Relaxed structures: P-4m2 HgCdTe2(001) [zincblende (100)] on P42/mnm ZnSb2O6(100)

4 cells of HgCdTe2(001) on 2 of ZnSb2O6(100), with [010] along [001]; the film is strained by +1.3% and +0.9% in the plane and −1.6% along its normal. The learned potential PET-MAD placed the film on the substrate, for up to three pairs of terminations. DFT then relaxed up to 6 Å on each side of the interface, with the rest of the substrate held and the rest of the film rigid, and the same atoms of each slab alone.

The interface (16 Cd, 16 Hg, 96 O, 32 Sb, 32 Te and 16 Zn atoms), relaxed in r2SCAN+rVV10:
208
Lattice="0 9.299 0 -9.3351 0 0 0 0 57.6" pbc="T T F"
O -6.393 2.947 7.138
O -1.725 2.947 7.138
O -6.387 6.352 7.139
O -1.719 6.352 7.139
O -6.223 0 7.3
O -1.555 0 7.3
Zn -6.763 4.65 7.977
Zn -2.095 4.65 7.977
Sb -6.948 1.566 8.287
Sb -2.281 1.566 8.287
Sb -6.947 7.731 8.286
Sb -2.28 7.731 8.286
O -8.048 0 9.002
O -3.381 0 9.002
O -8.093 3.003 9.08
O -3.426 3.003 9.08
O -8.093 6.295 9.079
O -3.425 6.295 9.079
O -5.625 4.65 9.705
O -0.957 4.65 9.705
O -5.669 1.577 9.751
O -1.002 1.577 9.751
O -5.67 7.724 9.752
O -1.003 7.724 9.752
Zn -9.304 0.002 10.639
Zn -4.637 0.002 10.639
Sb -4.685 3.098 10.586
Sb -0.017 3.098 10.586
Sb -4.685 6.203 10.585
Sb -0.017 6.203 10.585
O -8.39 1.612 11.508
O -3.723 1.612 11.508
O -8.449 4.651 11.457
O -3.781 4.651 11.457
O -8.39 7.689 11.507
O -3.722 7.689 11.507
O -6.064 3.051 12.019
O -1.397 3.051 12.019
O -6.064 6.248 12.021
O -1.396 6.248 12.021
O -6.107 0.001 12.063
O -1.44 0.001 12.063
Sb -7.001 1.559 12.937
Sb -2.334 1.559 12.937
Zn -7.001 4.65 12.937
Zn -2.334 4.65 12.937
Sb -7.001 7.74 12.937
Sb -2.334 7.74 12.937
O -7.886 0 13.822
O -3.218 0 13.822
O -7.931 3.04 13.867
O -3.264 3.04 13.867
O -7.931 6.259 13.867
O -3.264 6.259 13.867
O -5.598 1.609 14.341
O -0.93 1.609 14.341
O -5.598 7.689 14.341
O -0.93 7.689 14.341
O -5.552 4.65 14.387
O -0.885 4.65 14.387
Zn -4.668 0 15.271
Zn 0 0 15.271
Sb -4.668 3.091 15.271
Sb 0 3.091 15.271
Sb -4.668 6.208 15.271
Sb 0 6.208 15.271
O -8.405 1.609 16.201
O -3.737 1.609 16.201
O -8.45 4.65 16.156
O -3.783 4.65 16.156
O -8.405 7.689 16.201
O -3.737 7.689 16.201
O -6.117 0 16.72
O -1.449 0 16.72
O -6.071 3.04 16.675
O -1.404 3.04 16.675
O -6.071 6.259 16.675
O -1.404 6.259 16.675
Sb -7.001 1.559 17.605
Sb -2.334 1.559 17.605
Zn -7.001 4.65 17.605
Zn -2.334 4.65 17.605
Sb -7.001 7.74 17.605
Sb -2.334 7.74 17.605
O -7.886 0 18.49
O -3.218 0 18.49
O -7.931 3.04 18.535
O -3.264 3.04 18.535
O -7.931 6.259 18.535
O -3.264 6.259 18.535
O -5.598 1.609 19.009
O -0.93 1.609 19.009
O -5.598 7.689 19.009
O -0.93 7.689 19.009
O -5.552 4.65 19.054
O -0.885 4.65 19.054
Zn -4.668 0 19.939
Zn 0 0 19.939
Sb -4.668 3.091 19.939
Sb 0 3.091 19.939
Sb -4.668 6.208 19.939
Sb 0 6.208 19.939
O -3.727 1.598 20.845
O -8.444 4.648 20.808
O -3.776 4.65 20.809
O -8.393 7.702 20.845
O -3.719 7.697 20.85
O -8.386 1.603 20.851
O -1.446 0.009 21.428
O -6.042 3.025 21.376
O -1.389 3.031 21.364
O -6.055 6.268 21.362
O -1.374 6.273 21.375
O -6.114 9.292 21.427
Zn -2.316 4.645 22.23
Zn -6.981 4.651 22.229
Sb -7.008 1.54 22.291
Sb -2.368 1.557 22.293
Sb -7.033 7.742 22.289
Sb -2.339 7.759 22.289
O -7.997 3.043 23.109
O -3.374 3.055 23.109
O -8.037 6.241 23.103
O -3.328 6.255 23.104
O -7.958 0.001 23.179
O -3.291 9.295 23.179
O -5.76 1.632 23.828
O -1.101 1.648 23.784
O -1.048 4.634 23.834
O -5.716 4.664 23.834
O -5.765 7.652 23.78
O -1.089 7.663 23.825
Sb -9.292 3.083 24.54
Sb -4.622 6.212 24.534
Sb -4.646 3.102 24.589
Sb -9.309 6.193 24.576
Zn -4.44 0.013 24.923
Zn -9.093 9.278 24.928
O -8.453 4.63 25.433
O -3.782 4.668 25.433
O -8.766 1.73 25.749
O -3.925 1.748 25.703
O -8.591 7.537 25.701
O -4.1 7.562 25.746
Hg -1.845 2.284 27.336
Hg -6.505 6.925 27.345
Te -6.44 0.276 27.605
Te -6.306 4.253 27.601
Te -1.642 4.951 27.613
Te -1.773 8.936 27.603
Cd -8.684 4.554 29.236
Cd -4.015 4.633 29.238
Cd -8.791 9.244 29.217
Cd -4.12 9.253 29.217
Te -8.664 6.907 30.848
Te -8.696 2.253 30.869
Te -3.998 2.286 30.853
Te -4.03 6.941 30.866
Hg -6.348 2.275 32.465
Hg -1.68 2.275 32.465
Hg -6.348 6.924 32.465
Hg -1.68 6.924 32.465
Te -6.345 4.599 34.094
Te -1.678 4.599 34.094
Te -6.345 9.249 34.094
Te -1.678 9.249 34.094
Cd -8.68 4.595 35.693
Cd -4.012 4.595 35.693
Cd -8.68 9.245 35.693
Cd -4.012 9.245 35.693
Te -8.683 2.271 37.304
Te -4.016 2.271 37.304
Te -8.683 6.92 37.304
Te -4.016 6.92 37.304
Hg -6.348 2.275 38.917
Hg -1.68 2.275 38.917
Hg -6.348 6.924 38.917
Hg -1.68 6.924 38.917
Te -6.345 4.599 40.546
Te -1.678 4.599 40.546
Te -6.345 9.249 40.546
Te -1.678 9.249 40.546
Cd -8.68 4.595 42.145
Cd -4.012 4.595 42.145
Cd -8.68 9.245 42.145
Cd -4.012 9.245 42.145
Te -8.683 2.271 43.756
Te -4.016 2.271 43.756
Te -8.683 6.92 43.756
Te -4.016 6.92 43.756
Hg -6.348 2.275 45.368
Hg -1.68 2.275 45.368
Hg -6.348 6.924 45.368
Hg -1.68 6.924 45.368
Te -6.346 4.588 46.998
Te -1.68 4.61 46.998
Te -1.678 9.238 46.998
Te -6.347 9.26 46.998
Cd -8.68 4.602 48.599
Cd -4.012 4.6 48.602
Cd -8.679 9.249 48.602
Cd -4.013 9.252 48.599
Te -8.982 2.277 50.278
Te -3.712 2.274 50.283
Te -8.38 6.924 50.283
Te -4.314 6.926 50.278
Hg -6.348 2.268 50.391
Hg -1.681 6.918 50.391

The strained slab of P-4m2 HgCdTe2(001) [zincblende (100)] alone (16 Cd, 16 Hg and 32 Te atoms), relaxed in r2SCAN+rVV10:
64
Lattice="0 9.299 0 -9.3351 0 0 0 0 36" pbc="T T F"
Hg -1.713 2.267 6.53
Hg -6.379 6.917 6.53
Te -6.38 0.261 6.643
Te -6.38 4.273 6.641
Te -1.713 4.91 6.643
Te -1.712 8.923 6.641
Cd -8.713 4.59 8.306
Cd -4.046 4.589 8.307
Cd -8.714 9.239 8.307
Cd -4.045 9.239 8.306
Te -8.73 2.265 9.934
Te -4.033 2.264 9.934
Te -8.701 6.914 9.934
Te -4.063 6.915 9.934
Hg -6.382 2.267 11.54
Hg -1.715 2.267 11.54
Hg -6.382 6.917 11.54
Hg -1.715 6.917 11.54
Te -6.38 4.592 13.169
Te -1.713 4.592 13.169
Te -6.38 9.242 13.169
Te -1.713 9.242 13.169
Cd -8.715 4.588 14.768
Cd -4.047 4.588 14.768
Cd -8.715 9.238 14.768
Cd -4.047 9.238 14.768
Te -8.718 2.263 16.379
Te -4.051 2.263 16.379
Te -8.718 6.913 16.379
Te -4.051 6.913 16.379
Hg -6.382 2.267 17.992
Hg -1.715 2.267 17.992
Hg -6.382 6.917 17.992
Hg -1.715 6.917 17.992
Te -6.38 4.592 19.621
Te -1.713 4.592 19.621
Te -6.38 9.242 19.621
Te -1.713 9.242 19.621
Cd -8.715 4.588 21.22
Cd -4.047 4.588 21.22
Cd -8.715 9.238 21.22
Cd -4.047 9.238 21.22
Te -8.718 2.263 22.831
Te -4.051 2.263 22.831
Te -8.718 6.913 22.831
Te -4.051 6.913 22.831
Hg -6.382 2.267 24.444
Hg -1.715 2.267 24.444
Hg -6.382 6.917 24.444
Hg -1.715 6.917 24.444
Te -6.38 4.581 26.073
Te -1.715 4.603 26.074
Te -1.713 9.23 26.073
Te -6.382 9.253 26.074
Cd -8.715 4.595 27.674
Cd -4.047 4.593 27.677
Cd -8.714 9.242 27.677
Cd -4.048 9.244 27.674
Te -9.017 2.269 29.353
Te -3.747 2.267 29.358
Te -8.415 6.916 29.358
Te -4.349 6.919 29.353
Hg -6.383 2.261 29.466
Hg -1.715 6.91 29.466
